Relaxed structures: Pm-3m LuPd(110) on F-43m AlP(110)

4 cells of LuPd(110) on 3 of AlP(110), with [001] along [1-1-2]; the film is strained by −1.5% and −1.5% in the plane and +1.7% along its normal. The learned potential PET-MAD placed the film on the substrate, for up to three pairs of terminations. DFT then relaxed up to 6 Å on each side of the interface, with the rest of the substrate held and the rest of the film rigid, and the same atoms of each slab alone.

The interface (30 Al, 20 Lu, 30 P and 20 Pd atoms), relaxed in r2SCAN+rVV10:
100
Lattice="3.8633 5.4636 0 -7.7267 5.4636 0 0 0 43.2" pbc="T T F"
P -0.005 1.223 6.855
P -3.868 6.686 6.855
P -0.005 6.686 6.855
Al -1.936 2.326 7.463
Al -5.799 7.79 7.463
Al -1.936 7.79 7.463
Al -0.001 0.003 8.877
Al -3.864 5.466 8.877
Al -0.001 5.466 8.877
P -5.797 4.099 8.972
P -1.934 4.099 8.972
P 1.93 4.099 8.972
P 0 1.342 10.87
Al -1.93 2.717 10.909
P -3.863 6.806 10.87
P 0 6.806 10.87
Al -5.794 8.181 10.909
Al -1.93 8.181 10.909
Al 0 0 12.817
P -5.795 4.098 12.817
P -1.932 4.098 12.817
P 1.932 4.098 12.817
Al -3.863 5.464 12.817
Al 0 5.464 12.817
P 0 1.366 14.749
Al -1.932 2.732 14.749
Al 1.932 2.732 14.749
P -3.863 6.83 14.749
P 0 6.83 14.749
Al -1.932 8.195 14.749
Al 0 0 16.68
P -5.795 4.098 16.68
P -1.932 4.098 16.68
P 1.932 4.098 16.68
Al -3.863 5.464 16.68
Al 0 5.464 16.68
P 0 1.366 18.612
Al -1.932 2.732 18.612
Al 1.932 2.732 18.612
P -3.863 6.83 18.612
P 0 6.83 18.612
Al -1.932 8.195 18.612
P -1.96 4.107 20.515
P 1.937 4.107 20.55
Al -3.832 10.88 20.489
P -5.759 4.076 20.581
Al -3.861 5.494 20.573
Al -0.021 5.46 20.562
P 0.017 1.453 22.284
Al -1.992 2.664 22.362
P -3.793 6.822 22.541
Al -5.712 8.185 22.468
P -0.051 6.76 22.57
Al -1.932 8.28 22.608
Al -0.168 0.348 24.283
P -2.009 3.795 24.384
Al 0.012 5.172 24.381
P 2.091 3.968 24.474
P -5.82 4.303 24.515
Al -3.725 5.593 24.6
Lu -0.215 7.746 26.178
Pd -1.043 1.73 26.404
Lu -6.008 7.4 26.457
Pd 1.007 4.818 26.718
Pd -3.035 7.146 26.734
Lu -3.758 9.836 26.66
Lu -1.749 4.713 26.799
Pd -4.795 4.863 26.92
Pd -2.898 3.197 28.802
Lu 2.003 6.056 28.949
Pd -4.894 8.705 28.925
Pd -6.666 6.045 29
Pd -0.827 6.126 29.022
Lu 0.033 3.292 29.083
Lu -3.795 6.059 29.128
Lu -1.875 8.753 29.107
Pd -0.906 1.947 31.47
Pd -4.77 4.678 31.47
Lu -1.872 4.678 31.47
Pd 1.025 4.678 31.47
Lu -5.736 7.41 31.47
Pd -2.838 7.41 31.47
Lu 0.059 7.41 31.47
Lu -3.804 10.142 31.47
Lu 0.059 3.313 33.854
Lu -3.805 6.045 33.854
Lu 1.99 6.045 33.854
Lu -1.873 8.777 33.854
Pd -2.837 3.314 34.006
Pd -6.7 6.046 34.006
Pd -0.905 6.046 34.006
Pd -4.768 8.778 34.006
Pd -0.907 1.955 36.107
Pd -4.771 4.687 36.107
Pd 1.024 4.687 36.107
Pd -2.839 7.419 36.107
Lu -1.869 4.686 36.392
Lu -5.732 7.417 36.392
Lu 0.063 7.417 36.392
Lu -3.8 10.149 36.392

The strained slab of Pm-3m LuPd(110) alone (20 Lu and 20 Pd atoms), relaxed in r2SCAN+rVV10:
40
Lattice="3.8633 5.4636 0 -7.7267 5.4636 0 0 0 23.04" pbc="T T F"
Lu -1.876 4.665 6.644
Lu -5.739 7.397 6.645
Lu 0.057 7.397 6.645
Lu -3.808 10.129 6.645
Pd -0.911 1.935 6.915
Pd -4.775 4.665 6.915
Pd 1.021 4.665 6.915
Pd -2.843 7.398 6.915
Pd -2.841 3.299 9.004
Pd -6.706 6.029 9.006
Pd -0.911 6.029 9.006
Pd -4.773 8.762 9.005
Lu 0.056 3.298 9.129
Lu -3.808 6.03 9.129
Lu 1.986 6.03 9.129
Lu -1.876 8.761 9.129
Pd -0.91 1.931 11.521
Pd -4.774 4.663 11.521
Lu -1.876 4.663 11.521
Pd 1.022 4.663 11.521
Lu -5.739 7.395 11.521
Pd -2.842 7.395 11.521
Lu 0.056 7.395 11.521
Lu -3.808 10.127 11.521
Lu 0.055 3.298 13.905
Lu -3.808 6.03 13.905
Lu 1.987 6.03 13.905
Lu -1.877 8.762 13.905
Pd -2.841 3.299 14.057
Pd -6.704 6.031 14.057
Pd -0.909 6.031 14.057
Pd -4.772 8.763 14.057
Pd -0.911 1.94 16.158
Pd -4.774 4.672 16.158
Pd 1.021 4.672 16.158
Pd -2.843 7.404 16.158
Lu -1.872 4.67 16.443
Lu -5.736 7.402 16.443
Lu 0.059 7.402 16.443
Lu -3.804 10.134 16.443
